Relaxed structures from a DFT study of gaseous AuO; name: gold monoxide

They can include metastable forms and fragments. An ion may have rearranged or come apart. Learned potentials proposed many of the starting structures.

The neutral form of AuO (1 Au and 1 O atoms, doublet), relaxed in ωB97X-D3(BJ):
2
pbc="F F F"
Au 0.512 0.795 0.134
O -0.512 -0.795 -0.134

The cation of AuO (1 Au and 1 O atoms, charge +1, triplet), relaxed in ωB97X-D3(BJ):
2
pbc="F F F"
Au 0.537 0.797 0.123
O -0.537 -0.797 -0.123

The anion of AuO (1 Au and 1 O atoms, charge -1, singlet), relaxed in ωB97X-D3(BJ):
2
pbc="F F F"
Au 0.53 0.758 0.105
O -0.53 -0.758 -0.105
